Relaxed structures: Pm-3n W(110) on Imma SiB3(010)

3 cells of W(110) on 2 of SiB3(010), with [1-11] along [100]; the film is strained by +0.5% and −4.3% in the plane and +2.0% along its normal. The learned potential PET-MAD placed the film on the substrate, for up to three pairs of terminations. DFT then relaxed up to 6 Å on each side of the interface, with the rest of the substrate held and the rest of the film rigid, and the same atoms of each slab alone.

The interface (B192Si64W96), relaxed in r2SCAN+rVV10:
352
Lattice="0 8.3524 0 -12.3993 0 0 0 0 53.76" pbc="T T F"
Si -6.38 2.188 7.11
Si -0.181 2.188 7.11
Si -8.672 2.213 7.515
Si -2.472 2.213 7.515
Si -6.202 0.407 8.505
Si -0.002 0.407 8.505
Si -9.319 4.143 8.464
Si -3.119 4.143 8.464
B -9.257 0.926 8.998
B -3.057 0.926 8.998
B -6.242 3.218 8.993
B -0.043 3.218 8.993
B -9.27 7.538 9.13
B -3.07 7.538 9.13
B -6.247 4.951 9.163
B -0.047 4.951 9.163
B -10.704 0.028 9.468
B -4.505 0.028 9.468
B -11.004 4.169 9.474
B -4.804 4.169 9.474
B -7.66 4.168 9.576
B -1.46 4.168 9.576
B -7.855 8.35 9.574
B -1.655 8.35 9.574
B -10.263 1.465 10.418
B -4.063 1.465 10.418
B -11.429 2.712 10.416
B -5.229 2.712 10.416
B -11.456 5.649 10.386
B -5.256 5.649 10.386
B -10.282 6.888 10.375
B -8.34 6.876 10.442
B -4.083 6.888 10.375
B -2.141 6.876 10.442
B -8.329 1.456 10.479
B -2.129 1.456 10.479
B -7.17 2.706 10.495
B -0.97 2.706 10.495
B -7.161 5.648 10.451
B -0.961 5.648 10.451
B -10.971 4.192 11.293
B -4.771 4.192 11.293
B -10.735 8.346 11.286
B -4.536 8.346 11.286
B -7.587 4.184 11.381
B -1.388 4.184 11.381
B -7.924 8.328 11.376
B -1.724 8.328 11.376
B -9.332 0.897 11.84
B -3.132 0.897 11.84
B -12.37 3.274 11.84
B -6.17 3.274 11.84
B -12.374 5.107 11.842
B -6.175 5.107 11.842
B -9.339 7.417 11.83
B -3.14 7.417 11.83
Si -9.285 4.177 12.372
Si -3.085 4.177 12.372
Si -6.223 8.349 12.368
Si -0.023 8.349 12.368
Si -9.693 1.936 13.555
Si -3.494 1.936 13.555
Si -12.005 2.24 13.555
Si -5.806 2.24 13.555
Si -12.005 6.112 13.555
Si -5.806 6.112 13.555
Si -9.693 6.417 13.555
Si -3.494 6.417 13.555
Si -6.215 0 14.751
Si -0.016 0 14.751
Si -9.284 4.176 14.751
Si -3.084 4.176 14.751
B -9.315 0.926 15.277
B -3.116 0.926 15.277
B -12.383 3.25 15.277
B -6.184 3.25 15.277
B -12.383 5.103 15.277
B -6.184 5.103 15.277
B -9.315 7.426 15.277
B -3.116 7.426 15.277
B -10.718 0 15.822
B -7.912 0 15.757
B -4.519 0 15.822
B -1.712 0 15.757
B -10.98 4.176 15.822
B -7.587 4.176 15.757
B -4.781 4.176 15.822
B -1.388 4.176 15.757
B -10.262 1.463 16.711
B -8.337 1.463 16.671
B -4.062 1.463 16.711
B -2.137 1.463 16.671
B -11.437 2.713 16.711
B -7.162 2.713 16.671
B -5.237 2.713 16.711
B -0.963 2.713 16.671
B -11.437 5.639 16.711
B -7.162 5.639 16.671
B -5.237 5.639 16.711
B -0.963 5.639 16.671
B -10.262 6.89 16.711
B -8.337 6.89 16.671
B -4.062 6.89 16.711
B -2.137 6.89 16.671
B -10.687 0 17.625
B -7.881 0 17.56
B -4.488 0 17.625
B -1.681 0 17.56
B -11.011 4.176 17.625
B -7.619 4.176 17.56
B -4.812 4.176 17.625
B -1.419 4.176 17.56
B -9.284 0.926 18.105
B -3.084 0.926 18.105
B -6.215 3.25 18.105
B -0.016 3.25 18.105
B -6.215 5.103 18.105
B -0.016 5.103 18.105
B -9.284 7.426 18.105
B -3.084 7.426 18.105
Si -12.383 0 18.63
Si -6.184 0 18.63
Si -9.315 4.176 18.63
Si -3.116 4.176 18.63
Si -8.905 1.936 19.826
Si -2.706 1.936 19.826
Si -6.594 2.24 19.826
Si -0.394 2.24 19.826
Si -6.594 6.112 19.826
Si -0.394 6.112 19.826
Si -8.905 6.417 19.826
Si -2.706 6.417 19.826
Si -12.383 0 21.022
Si -6.184 0 21.022
Si -9.315 4.176 21.022
Si -3.116 4.176 21.022
B -9.284 0.926 21.548
B -3.084 0.926 21.548
B -6.215 3.25 21.548
B -0.016 3.25 21.548
B -6.215 5.103 21.548
B -0.016 5.103 21.548
B -9.284 7.426 21.548
B -3.084 7.426 21.548
B -10.687 0 22.028
B -4.488 0 22.028
B -11.011 4.176 22.028
B -4.812 4.176 22.028
B -7.881 0 22.093
B -1.681 0 22.093
B -7.619 4.176 22.093
B -1.419 4.176 22.093
B -10.262 1.463 22.942
B -4.062 1.463 22.942
B -11.437 2.713 22.942
B -5.237 2.713 22.942
B -11.437 5.639 22.942
B -5.237 5.639 22.942
B -10.262 6.89 22.942
B -4.062 6.89 22.942
B -8.337 1.463 22.982
B -2.137 1.463 22.982
B -7.162 2.713 22.982
B -0.963 2.713 22.982
B -7.162 5.639 22.982
B -0.963 5.639 22.982
B -8.337 6.89 22.982
B -2.137 6.89 22.982
B -10.718 0 23.831
B -4.519 0 23.831
B -10.98 4.176 23.831
B -4.781 4.176 23.831
B -7.912 0 23.896
B -1.712 0 23.896
B -7.587 4.176 23.896
B -1.388 4.176 23.896
B -9.315 0.926 24.376
B -3.116 0.926 24.376
B -12.383 3.25 24.376
B -6.184 3.25 24.376
B -12.383 5.103 24.376
B -6.184 5.103 24.376
B -9.315 7.426 24.376
B -3.116 7.426 24.376
Si -6.215 0 24.901
Si -0.016 0 24.901
Si -9.284 4.176 24.901
Si -3.084 4.176 24.901
Si -9.693 1.936 26.097
Si -3.494 1.936 26.097
Si -12.005 2.24 26.097
Si -5.806 2.24 26.097
Si -12.005 6.112 26.097
Si -5.806 6.112 26.097
Si -9.693 6.417 26.097
Si -3.494 6.417 26.097
Si -0.025 0.035 27.305
Si -9.267 4.129 27.284
Si -3.08 4.189 27.301
Si -6.243 8.35 27.293
B -3.132 0.941 27.823
B -12.391 3.212 27.831
B -6.152 3.238 27.821
B -12.352 5.081 27.8
B -6.195 5.108 27.826
B -9.351 7.43 27.834
B -3.119 7.448 27.799
B -9.334 0.94 27.868
B -4.54 0.024 28.342
B -1.722 0.036 28.298
B -10.964 4.123 28.345
B -7.573 4.144 28.278
B -1.374 4.172 28.297
B -7.938 8.336 28.312
B -10.746 0.016 28.412
B -4.777 4.201 28.381
B -2.176 1.475 29.233
B -7.107 2.672 29.196
B -1.002 2.713 29.248
B -11.404 5.605 29.208
B -7.212 5.615 29.211
B -0.922 5.655 29.169
B -8.384 6.867 29.211
B -4.103 6.91 29.204
B -2.093 6.918 29.169
B -8.314 1.439 29.26
B -10.264 1.46 29.324
B -4.074 1.471 29.27
B -11.477 2.673 29.259
B -5.21 2.73 29.274
B -5.295 5.66 29.271
B -10.289 6.895 29.264
B -7.613 4.117 30.04
B -1.687 0.023 30.131
B -11.013 4.099 30.111
B -1.427 4.217 30.07
B -7.899 8.306 30.107
B -10.734 0.027 30.231
B -4.817 4.228 30.188
B -4.493 8.335 30.16
B -3.092 7.378 30.535
B -12.384 5.072 30.583
B -3.092 0.986 30.675
B -6.206 3.239 30.653
B -0.067 3.225 30.714
B -6.293 5.049 30.678
B -9.314 7.443 30.657
B -9.256 0.911 30.807
Si -3.042 4.69 31.135
Si -9.084 3.588 31.196
Si -6.262 8.091 31.197
Si -0.071 0.311 31.345
Si -9.597 6.06 32.069
Si -12.209 6.465 32.09
W -6.627 1.903 32.425
Si -2.865 2.275 32.414
W -11.092 4.141 32.37
Si -6.637 5.669 32.61
W -2.75 6.926 32.602
W -9.184 2.104 33.174
W -0.279 2.116 33.17
W -8.275 7.751 33.236
W -4.247 4.539 33.301
W -1.237 4.823 33.289
W -5.07 7.827 33.334
W -8.79 4.897 34.227
W -0.5 7.751 34.164
W -10.914 6.234 34.292
W -2.601 0.68 34.415
W -4.664 2.08 34.379
W -6.774 3.488 34.374
W -10.376 0.708 34.998
W -7.279 0.685 35.128
W -11.438 3.423 35.056
W -2.14 3.462 35.143
W -3.207 6.18 35.106
W -6.21 6.308 35.1
W -0.533 1.398 36.048
W -8.862 2.757 36.024
W -0.595 5.557 35.998
W -8.829 6.974 35.986
W -4.71 4.185 36.098
W -4.716 8.334 36.092
W -10.387 4.861 36.907
W -7.299 4.896 36.928
W -2.114 7.63 36.926
W -11.417 7.662 36.895
W -6.269 2.082 36.961
W -3.147 2.081 36.983
W -8.841 0.683 37.829
W -10.9 2.075 37.834
W -0.564 3.477 37.839
W -6.785 7.644 37.847
W -2.622 4.87 37.855
W -4.707 6.254 37.851
W -4.175 0.691 38.765
W -1.103 0.686 38.765
W -8.308 3.475 38.765
W -5.236 3.47 38.765
W -9.369 6.254 38.765
W -0.042 6.26 38.765
W -6.774 1.384 39.663
W -2.639 2.776 39.666
W -10.907 4.168 39.663
W -6.772 5.56 39.666
W -2.641 6.952 39.663
W -10.905 8.345 39.666
W -9.369 2.078 40.563
W -0.043 2.082 40.563
W -4.176 4.866 40.563
W -1.102 4.862 40.563
W -5.236 7.647 40.563
W -8.309 7.65 40.563
W -2.641 0.678 41.482
W -4.709 2.076 41.503
W -6.774 3.463 41.482
W -8.842 4.86 41.503
W -10.907 6.247 41.482
W -0.575 7.644 41.503
W -10.395 0.675 42.372
W -7.278 0.711 42.386
W -11.411 3.495 42.386
W -2.129 3.459 42.372
W -6.262 6.243 42.372
W -3.145 6.279 42.386
W -8.838 2.761 43.233
W -0.572 5.545 43.233
W -4.705 8.329 43.233
W -0.588 1.372 43.267
W -4.721 4.156 43.267
W -8.854 6.94 43.267
W -3.183 2.047 44.219
W -7.316 4.832 44.219
W -11.449 7.616 44.219
W -6.24 2.075 44.348
W -10.373 4.859 44.348
W -2.107 7.643 44.348
W -8.832 0.673 44.947
W -0.566 3.457 44.947
W -4.699 6.241 44.947
W -10.903 2.053 44.974
W -2.637 4.837 44.974
W -6.77 7.621 44.974
W -4.298 0.575 45.865
W -8.431 3.359 45.865
W -0.165 6.144 45.865
W -0.976 0.906 46.017
W -5.109 3.69 46.017
W -9.242 6.474 46.017
W -2.809 2.673 46.707
W -6.942 5.457 46.707
W -11.075 8.241 46.707

The strained slab of Pm-3n W(110) alone (W96), relaxed in r2SCAN+rVV10:
96
Lattice="0 8.3524 0 -12.3993 0 0 0 0 28" pbc="T T F"
W -6.903 1.275 6.925
W -11.035 4.059 6.924
W -2.769 6.843 6.924
W -9.227 2.26 7.651
W -0.96 5.044 7.651
W -5.093 7.828 7.651
W -0.232 1.977 7.802
W -4.366 4.761 7.803
W -8.5 7.545 7.803
W -2.644 0.662 8.658
W -4.727 2.052 8.683
W -6.777 3.446 8.658
W -8.86 4.835 8.683
W -10.91 6.231 8.658
W -0.594 7.62 8.682
W -10.423 0.646 9.268
W -2.156 3.431 9.268
W -6.29 6.215 9.268
W -7.324 0.626 9.418
W -11.457 3.41 9.418
W -3.191 6.194 9.418
W -0.59 1.365 10.422
W -8.858 2.736 10.38
W -4.723 4.149 10.422
W -0.592 5.521 10.38
W -8.856 6.933 10.422
W -4.725 8.305 10.38
W -6.27 2.042 11.277
W -3.16 2.086 11.251
W -10.403 4.826 11.277
W -7.293 4.87 11.251
W -2.137 7.61 11.277
W -11.426 7.654 11.251
W -8.857 0.665 12.178
W -10.92 2.046 12.189
W -0.591 3.449 12.178
W -2.654 4.83 12.189
W -4.724 6.233 12.178
W -6.787 7.614 12.189
W -4.185 0.668 13.101
W -1.113 0.662 13.101
W -5.247 3.446 13.101
W -8.319 3.452 13.101
W -9.38 6.231 13.101
W -0.052 6.236 13.101
W -6.785 1.36 13.999
W -2.65 2.752 14.001
W -10.918 4.144 13.999
W -6.783 5.537 14.001
W -2.652 6.929 13.999
W -10.916 8.321 14.001
W -9.379 2.055 14.899
W -0.054 2.058 14.899
W -4.187 4.842 14.899
W -1.113 4.839 14.899
W -8.32 7.627 14.899
W -5.246 7.623 14.899
W -2.652 0.655 15.817
W -4.719 2.052 15.839
W -6.785 3.439 15.817
W -8.852 4.836 15.839
W -10.918 6.223 15.817
W -0.586 7.62 15.839
W -10.406 0.651 16.708
W -7.289 0.687 16.721
W -2.14 3.435 16.708
W -11.422 3.471 16.721
W -6.273 6.219 16.708
W -3.156 6.255 16.721
W -0.599 1.348 17.602
W -8.849 2.737 17.568
W -4.732 4.132 17.602
W -0.583 5.521 17.568
W -8.865 6.917 17.602
W -4.716 8.305 17.568
W -3.193 2.024 18.555
W -7.326 4.808 18.555
W -11.46 7.592 18.555
W -6.251 2.051 18.683
W -10.384 4.835 18.683
W -2.118 7.62 18.683
W -8.843 0.649 19.282
W -10.914 2.029 19.309
W -0.577 3.433 19.282
W -2.648 4.814 19.309
W -4.71 6.218 19.282
W -6.781 7.598 19.309
W -4.309 0.551 20.2
W -8.442 3.336 20.2
W -0.176 6.12 20.2
W -0.986 0.882 20.353
W -5.12 3.666 20.353
W -9.253 6.45 20.353
W -2.82 2.649 21.043
W -6.953 5.433 21.043
W -11.086 8.217 21.043

The interface (B192Si64W96), relaxed in r2SCAN+rVV10:
352
Lattice="0 8.3524 0 -12.3993 0 0 0 0 53.76" pbc="T T F"
Si -6.38 2.188 7.396
Si -0.181 2.188 7.396
Si -8.672 2.213 7.8
Si -2.472 2.213 7.8
Si -9.319 4.143 8.749
Si -3.119 4.143 8.749
Si -6.202 0.407 8.791
Si -0.002 0.407 8.791
B -9.257 0.926 9.284
B -3.057 0.926 9.284
B -6.242 3.218 9.279
B -0.043 3.218 9.279
B -6.247 4.951 9.448
B -0.047 4.951 9.448
B -9.27 7.538 9.415
B -3.07 7.538 9.415
B -10.704 0.028 9.754
B -4.505 0.028 9.754
B -11.004 4.169 9.759
B -4.804 4.169 9.759
B -7.66 4.168 9.862
B -1.46 4.168 9.862
B -7.855 8.35 9.86
B -1.655 8.35 9.86
B -10.263 1.465 10.703
B -4.063 1.465 10.703
B -11.429 2.712 10.701
B -5.229 2.712 10.701
B -11.456 5.649 10.672
B -7.161 5.648 10.736
B -5.256 5.649 10.672
B -0.961 5.648 10.736
B -10.282 6.888 10.661
B -8.34 6.876 10.728
B -4.083 6.888 10.661
B -2.141 6.876 10.728
B -8.329 1.456 10.765
B -2.129 1.456 10.765
B -7.17 2.706 10.781
B -0.97 2.706 10.781
B -10.971 4.192 11.578
B -4.771 4.192 11.578
B -10.735 8.346 11.572
B -4.536 8.346 11.572
B -7.587 4.184 11.667
B -1.388 4.184 11.667
B -7.924 8.328 11.661
B -1.724 8.328 11.661
B -9.332 0.897 12.126
B -3.132 0.897 12.126
B -12.37 3.274 12.126
B -6.17 3.274 12.126
B -12.374 5.107 12.127
B -6.175 5.107 12.127
B -9.339 7.417 12.116
B -3.14 7.417 12.116
Si -9.285 4.177 12.658
Si -3.085 4.177 12.658
Si -6.223 8.349 12.654
Si -0.023 8.349 12.654
Si -9.693 1.936 13.841
Si -3.494 1.936 13.841
Si -12.005 2.24 13.841
Si -5.806 2.24 13.841
Si -12.005 6.112 13.841
Si -5.806 6.112 13.841
Si -9.693 6.417 13.841
Si -3.494 6.417 13.841
Si -6.215 0 15.037
Si -0.016 0 15.037
Si -9.284 4.176 15.037
Si -3.084 4.176 15.037
B -9.315 0.926 15.562
B -3.116 0.926 15.562
B -12.383 3.25 15.562
B -6.184 3.25 15.562
B -12.383 5.103 15.562
B -6.184 5.103 15.562
B -9.315 7.426 15.562
B -3.116 7.426 15.562
B -7.912 0 16.042
B -1.712 0 16.042
B -7.587 4.176 16.042
B -1.388 4.176 16.042
B -10.718 0 16.107
B -4.519 0 16.107
B -10.98 4.176 16.107
B -4.781 4.176 16.107
B -10.262 1.463 16.996
B -8.337 1.463 16.956
B -4.062 1.463 16.996
B -2.137 1.463 16.956
B -11.437 2.713 16.996
B -7.162 2.713 16.956
B -5.237 2.713 16.996
B -0.963 2.713 16.956
B -11.437 5.639 16.996
B -7.162 5.639 16.956
B -5.237 5.639 16.996
B -0.963 5.639 16.956
B -10.262 6.89 16.996
B -8.337 6.89 16.956
B -4.062 6.89 16.996
B -2.137 6.89 16.956
B -7.881 0 17.845
B -1.681 0 17.845
B -7.619 4.176 17.845
B -1.419 4.176 17.845
B -10.687 0 17.91
B -4.488 0 17.91
B -11.011 4.176 17.91
B -4.812 4.176 17.91
B -9.284 0.926 18.39
B -3.084 0.926 18.39
B -6.215 3.25 18.39
B -0.016 3.25 18.39
B -6.215 5.103 18.39
B -0.016 5.103 18.39
B -9.284 7.426 18.39
B -3.084 7.426 18.39
Si -12.383 0 18.916
Si -6.184 0 18.916
Si -9.315 4.176 18.916
Si -3.116 4.176 18.916
Si -8.905 1.936 20.112
Si -2.706 1.936 20.112
Si -6.594 2.24 20.112
Si -0.394 2.24 20.112
Si -6.594 6.112 20.112
Si -0.394 6.112 20.112
Si -8.905 6.417 20.112
Si -2.706 6.417 20.112
Si -12.383 0 21.308
Si -6.184 0 21.308
Si -9.315 4.176 21.308
Si -3.116 4.176 21.308
B -9.284 0.926 21.833
B -3.084 0.926 21.833
B -6.215 3.25 21.833
B -0.016 3.25 21.833
B -6.215 5.103 21.833
B -0.016 5.103 21.833
B -9.284 7.426 21.833
B -3.084 7.426 21.833
B -10.687 0 22.313
B -4.488 0 22.313
B -11.011 4.176 22.313
B -4.812 4.176 22.313
B -7.881 0 22.378
B -1.681 0 22.378
B -7.619 4.176 22.378
B -1.419 4.176 22.378
B -10.262 1.463 23.227
B -4.062 1.463 23.227
B -11.437 2.713 23.227
B -5.237 2.713 23.227
B -11.437 5.639 23.227
B -5.237 5.639 23.227
B -10.262 6.89 23.227
B -4.062 6.89 23.227
B -8.337 1.463 23.267
B -2.137 1.463 23.267
B -7.162 2.713 23.267
B -0.963 2.713 23.267
B -7.162 5.639 23.267
B -0.963 5.639 23.267
B -8.337 6.89 23.267
B -2.137 6.89 23.267
B -10.718 0 24.116
B -4.519 0 24.116
B -10.98 4.176 24.116
B -4.781 4.176 24.116
B -7.912 0 24.181
B -1.712 0 24.181
B -7.587 4.176 24.181
B -1.388 4.176 24.181
B -9.315 0.926 24.662
B -3.116 0.926 24.662
B -12.383 3.25 24.662
B -6.184 3.25 24.662
B -12.383 5.103 24.662
B -6.184 5.103 24.662
B -9.315 7.426 24.662
B -3.116 7.426 24.662
Si -6.215 0 25.187
Si -0.016 0 25.187
Si -9.284 4.176 25.187
Si -3.084 4.176 25.187
Si -9.693 1.936 26.383
Si -3.494 1.936 26.383
Si -12.005 2.24 26.383
Si -5.806 2.24 26.383
Si -12.005 6.112 26.383
Si -5.806 6.112 26.383
Si -9.693 6.417 26.383
Si -3.494 6.417 26.383
Si -0.021 0.019 27.59
Si -6.256 0.057 27.592
Si -3.055 4.125 27.568
Si -9.27 4.154 27.582
B -3.147 0.952 28.083
B -12.33 3.214 28.121
B -12.358 5.081 28.084
B -6.179 5.06 28.064
B -3.146 7.447 28.061
B -9.31 7.472 28.123
B -9.326 0.987 28.227
B -6.214 3.195 28.164
B -1.749 0.007 28.531
B -4.554 0.025 28.614
B -4.765 4.115 28.61
B -1.343 4.134 28.562
B -7.595 4.151 28.613
B -10.736 0.038 28.711
B -7.911 0.072 28.691
B -10.949 4.164 28.653
B -7.129 5.645 29.408
B -5.166 5.615 29.429
B -4.094 1.48 29.515
B -2.144 1.48 29.45
B -0.897 2.68 29.497
B -0.987 5.625 29.458
B -11.452 5.652 29.5
B -10.285 6.891 29.493
B -8.28 6.914 29.466
B -4.065 6.907 29.475
B -2.179 6.879 29.455
B -11.4 2.719 29.592
B -5.264 2.708 29.59
B -10.26 1.455 29.692
B -8.379 1.486 29.711
B -7.2 2.748 29.662
B -1.741 0.012 30.265
B -1.367 4.134 30.323
B -4.557 0.036 30.403
B -10.962 4.247 30.448
B -4.728 4.162 30.395
B -7.596 4.295 30.454
B -10.733 8.279 30.521
B -7.889 8.341 30.551
B -6.122 5.103 30.774
B -3.107 0.972 30.91
B -0.058 5.107 30.883
B -9.301 7.315 30.926
B -3.122 7.501 30.853
B -12.345 3.268 31.034
B -6.189 3.347 31.085
B -9.339 0.809 31.219
Si -2.945 3.812 31.375
Si -0.273 0.185 31.494
Si -9.207 5.199 31.497
Si -6.157 0.61 31.817
Si -5.714 6.68 31.76
Si -10.47 3.455 32.494
Si -0.351 6.144 32.563
Si -3.267 7.33 32.808
W -7.012 4.767 32.944
W -10.771 7.722 32.899
W -8.086 7.372 32.957
W -2.844 1.941 33.062
W -12.291 1.944 33.169
W -4.196 4.63 33.28
W -9.494 1.392 33.643
W -5.645 2.48 33.616
W -1.378 4.063 33.833
W -9.572 5.354 33.978
W -1.201 8.162 33.964
W -5.486 6.925 34.056
W -7.071 0.547 34.842
W -3.857 0.583 34.894
W -7.982 3.366 34.9
W -12.06 6.158 34.931
W -11.174 3.38 34.952
W -2.852 6.046 34.959
W -11.616 0.578 35.75
W -3.433 3.287 35.747
W -9.552 7.575 35.695
W -1.316 1.978 35.754
W -5.493 4.691 35.752
W -7.524 6.124 35.792
W -9.096 1.93 36.609
W -5.948 1.95 36.618
W -0.808 4.71 36.648
W -10.075 4.762 36.693
W -4.939 7.519 36.679
W -1.803 7.523 36.689
W -3.372 1.244 37.589
W -11.644 2.653 37.597
W -7.512 4.012 37.592
W -3.395 5.418 37.583
W -11.627 6.828 37.586
W -7.508 8.24 37.583
W -10.105 0.557 38.488
W -0.78 0.561 38.488
W -4.913 3.345 38.488
W -1.839 3.341 38.488
W -9.046 6.129 38.488
W -5.972 6.125 38.488
W -5.441 0.56 39.418
W -7.512 1.947 39.393
W -9.574 3.344 39.418
W -11.645 4.731 39.393
W -1.307 6.128 39.418
W -3.378 7.516 39.393
W -12.172 1.949 40.322
W -2.845 1.954 40.322
W -6.978 4.738 40.322
W -3.906 4.733 40.322
W -11.111 7.523 40.322
W -8.039 7.517 40.322
W -9.575 1.255 41.222
W -5.444 2.647 41.22
W -1.309 4.039 41.222
W -9.577 5.431 41.22
W -5.442 6.823 41.222
W -1.311 8.215 41.22
W -6.983 0.553 42.128
W -3.901 0.562 42.126
W -11.116 3.337 42.128
W -8.034 3.347 42.126
W -12.167 6.131 42.126
W -2.85 6.122 42.128
W -11.639 0.558 43.035
W -1.308 1.946 43.026
W -3.373 3.342 43.035
W -5.441 4.73 43.026
W -7.506 6.126 43.035
W -9.574 7.514 43.026
W -9.072 1.912 43.917
W -5.94 1.988 43.917
W -0.806 4.696 43.917
W -10.073 4.773 43.917
W -4.939 7.48 43.917
W -1.807 7.557 43.917
W -3.357 1.28 44.906
W -11.656 2.619 44.906
W -7.49 4.064 44.906
W -3.39 5.403 44.906
W -11.624 6.848 44.906
W -7.523 8.187 44.906
W -10.144 0.523 45.743
W -0.738 0.586 45.746
W -1.878 3.308 45.743
W -4.871 3.37 45.746
W -6.011 6.092 45.743
W -9.004 6.154 45.746
W -5.434 0.551 46.427
W -7.498 1.945 46.444
W -9.568 3.335 46.427
W -11.631 4.729 46.444
W -1.301 6.119 46.427
W -3.365 7.513 46.444

The strained slab of Pm-3n W(110) alone (W96), relaxed in r2SCAN+rVV10:
96
Lattice="0 8.3524 0 -12.3993 0 0 0 0 26.88" pbc="T T F"
W -12.287 1.702 6.832
W -2.619 2.207 6.832
W -4.021 4.487 6.832
W -6.752 4.991 6.832
W -8.154 7.271 6.832
W -10.886 7.776 6.832
W -9.445 1.365 7.464
W -5.462 2.546 7.464
W -1.179 4.149 7.464
W -9.595 5.33 7.464
W -5.312 6.933 7.464
W -1.329 8.114 7.464
W -6.952 0.529 8.447
W -3.823 0.598 8.447
W -11.085 3.313 8.447
W -7.955 3.382 8.447
W -2.819 6.097 8.447
W -12.089 6.166 8.447
W -11.586 0.563 9.375
W -1.254 1.954 9.355
W -3.32 3.347 9.375
W -5.387 4.739 9.356
W -7.453 6.131 9.375
W -9.52 7.523 9.356
W -9.007 1.947 10.231
W -5.9 1.963 10.232
W -10.033 4.747 10.232
W -0.74 4.731 10.231
W -4.873 7.515 10.231
W -1.767 7.531 10.232
W -3.317 1.253 11.165
W -11.589 2.656 11.164
W -7.45 4.037 11.165
W -3.323 5.44 11.164
W -11.583 6.822 11.165
W -7.456 8.224 11.164
W -10.05 0.561 12.067
W -0.724 0.565 12.067
W -4.857 3.349 12.067
W -1.784 3.346 12.067
W -8.99 6.133 12.067
W -5.917 6.13 12.067
W -5.385 0.564 12.997
W -7.456 1.952 12.973
W -9.518 3.348 12.997
W -11.589 4.736 12.973
W -1.252 6.132 12.997
W -3.323 7.52 12.973
W -12.117 1.953 13.901
W -2.789 1.959 13.901
W -6.923 4.743 13.901
W -3.85 4.737 13.901
W -11.056 7.527 13.901
W -7.983 7.521 13.901
W -9.52 1.259 14.801
W -5.389 2.651 14.799
W -1.254 4.043 14.801
W -9.522 5.435 14.799
W -5.387 6.828 14.801
W -1.256 8.22 14.799
W -6.927 0.558 15.707
W -3.846 0.567 15.706
W -11.061 3.342 15.707
W -7.979 3.351 15.706
W -12.112 6.135 15.706
W -2.794 6.126 15.707
W -11.583 0.562 16.614
W -1.252 1.95 16.605
W -3.317 3.346 16.614
W -5.386 4.734 16.605
W -7.45 6.13 16.614
W -9.519 7.519 16.605
W -9.017 1.916 17.497
W -5.885 1.993 17.496
W -0.75 4.7 17.497
W -10.018 4.777 17.496
W -4.884 7.484 17.497
W -1.751 7.561 17.496
W -3.302 1.284 18.485
W -11.601 2.623 18.485
W -7.435 4.068 18.485
W -3.335 5.407 18.485
W -11.568 6.852 18.485
W -7.468 8.192 18.485
W -10.089 0.528 19.322
W -0.682 0.59 19.326
W -1.823 3.312 19.322
W -4.815 3.375 19.326
W -5.956 6.096 19.322
W -8.948 6.159 19.326
W -5.379 0.555 20.007
W -7.443 1.949 20.024
W -9.512 3.339 20.007
W -11.576 4.734 20.024
W -1.246 6.123 20.007
W -3.31 7.518 20.024
